Relaxed surfaces of Ce3Ni3Sb4 (I-43d)

Miller indices refer to the conventional cell with roughly a = 9.5 Å. A slab's termination, or an adsorbate's site, needn't be the most stable one. Unless it was free, the lattice is the bulk crystal's, which may come from another functional.

A (110) slab with H added as an adsorbate (Ce12HNi12Sb16), relaxed in RPBE with the first 31 atoms held:
41
Lattice="8.3317 0 0 -2.7772 7.8552 0 0 0 29.1856" pbc="T T F"
Sb 5.703 0.012 6.681
Sb 2.312 3.281 7.453
Ni 4.747 2.231 7.614
Ce 4.769 5.297 7.557
Ni 2.134 5.828 8.229
Ce -0.603 1.981 8.317
Sb -0.457 5.307 8.681
Ce 3.496 0.521 9.129
Ni -2.122 7.268 9.321
Sb 3.661 7.194 9.928
Sb 5.117 3.24 9.989
Ni -0.674 3.486 10.727
Ce 2.057 4.459 10.76
Sb 0.963 1.406 11.051
Ce -2.094 5.925 11.625
Ni 3.48 1.989 11.665
Sb 0.941 7.255 12.265
Ce 6.245 1.499 12.493
Ni 3.449 6.408 12.507
Sb -0.076 3.964 13.337
Sb 4.089 3.964 13.349
Ce 2.079 1.499 14.192
Ni -0.716 6.408 14.178
Sb 5.107 7.255 14.42
Ni -0.686 1.989 15.02
Ce 2.072 5.925 15.061
Sb 5.128 1.406 15.635
Ce 6.223 4.459 15.926
Ni 3.492 3.486 15.958
Sb 0.951 3.24 16.697
Sb -0.505 7.194 16.758
Ce 7.555 0.548 17.649
Ni 2.029 7.344 17.572
Sb 3.723 5.286 17.929
Ce 3.598 1.994 18.406
Ni -2.04 5.899 18.461
H 5.277 0.307 18.859
Ni 0.543 2.274 19.08
Ce 0.68 5.422 19.116
Sb 6.508 3.408 19.235
Sb 1.479 0.061 20.008

A (110) slab with H added as an adsorbate (Ce12HNi12Sb16), relaxed in RPBE with the first 31 atoms held:
41
Lattice="8.3317 0 0 -2.7772 7.8552 0 0 0 29.1856" pbc="T T F"
Sb 5.703 0.012 6.681
Sb 2.312 3.281 7.453
Ni 4.747 2.231 7.614
Ce 4.769 5.297 7.557
Ni 2.134 5.828 8.229
Ce -0.603 1.981 8.317
Sb -0.457 5.307 8.681
Ce 3.496 0.521 9.129
Ni -2.122 7.268 9.321
Sb 3.661 7.194 9.928
Sb 5.117 3.24 9.989
Ni -0.674 3.486 10.727
Ce 2.057 4.459 10.76
Sb 0.963 1.406 11.051
Ce -2.094 5.925 11.625
Ni 3.48 1.989 11.665
Sb 0.941 7.255 12.265
Ce 6.245 1.499 12.493
Ni 3.449 6.408 12.507
Sb -0.076 3.964 13.337
Sb 4.089 3.964 13.349
Ce 2.079 1.499 14.192
Ni -0.716 6.408 14.178
Sb 5.107 7.255 14.42
Ni -0.686 1.989 15.02
Ce 2.072 5.925 15.061
Sb 5.128 1.406 15.635
Ce 6.223 4.459 15.926
Ni 3.492 3.486 15.958
Sb 0.951 3.24 16.697
Sb -0.505 7.194 16.758
Ni 2.045 7.258 17.326
Ce 7.657 0.519 17.524
Sb 3.749 5.343 17.951
Ce 3.532 2.098 18.445
Ni -2.016 5.76 18.46
Ni 0.798 2.366 19.162
Sb 6.588 3.221 19.177
Ce 0.712 5.263 19.16
H 1.917 3.298 19.891
Sb -1.248 7.832 19.88
